NaAgLiSb (P63mc)

This crystal was built from Na2LiSb (P63/mmc; itself a constructed crystal) by replacing 50% of the Na by Ag in an ordered pattern.

Method
r2SCAN: meta-GGA DFT (our DFT code), gave the structure
HSE06: hybrid DFT (VASP), relaxed for itself
PBEsol: plane-wave DFT (our DFT code), relaxed for itself
PET-OMat-S: machine-learned potential, relaxed for itself

Computing times, on virtual CPUs of a shared AMD EPYC server
Method | k-points | One run
r2SCAN (our DFT code) | 8×8×4 | 66 s on 1 CPU
r2SCAN (GPAW) | 8×8×4 | not given
PBEsol (our DFT code) | 8×8×4 | 34 s on 1 CPU
r2SCAN+D3(BJ) (VASP) | 8×8×4 | not given
HSE06 (VASP) | 8×8×4 | not given
PET-OMat-S | n/a | under 1 s on 1 CPU
One run is the wall time to compute the 8-atom cell from scratch, at fixed geometry with those k-points, plus any analysis of its bands, orbitals and charges, which differs between methods. HSE06 (VASP) takes its exact exchange from every second k-point along each axis.

Spin-orbit coupling is left out of the properties listed below, though the crystal holds Sb.

Structure
The crystal is hexagonal (P63mc). Its primitive cell in POSCAR format:
NaAgLiSb
1.0
4.8065 0 0
-2.4033 4.1626 0
0 0 8.7961
Li Ag Na Sb
2 2 2 2
Direct
0 0 0.2048
0 0 0.7048
0.3333 0.6667 0.5996
0.6667 0.3333 0.0996
0.6667 0.3333 0.4296
0.3333 0.6667 0.9296
0.3333 0.6667 0.2659
0.6667 0.3333 0.7659

Stability
At 0 K, r2SCAN finds no imaginary vibration at the zone centre.

Properties
Property | r2SCAN | HSE06 | PBEsol | PET-OMat-S
Band gap (eV) | 0.08 | 0.34 | 0.00 | n/a
Formation energy (eV/atom) | −0.419 | −0.423 | −0.331 | −0.348
Volume per atom (Å³) | 22.00 | 22.17 | 21.31 | 22.46
Bulk modulus (GPa) | n/a | n/a | 39 | 34
Shear modulus (GPa) | n/a | n/a | 17 | 12
Debye temperature from elasticity (K) | n/a | n/a | 223 | 188

The r2SCAN gap is so narrow that the bands may be crossed or inverted. mBEEF in the program VASP has no result, as its relaxation didn't settle in 14 steps.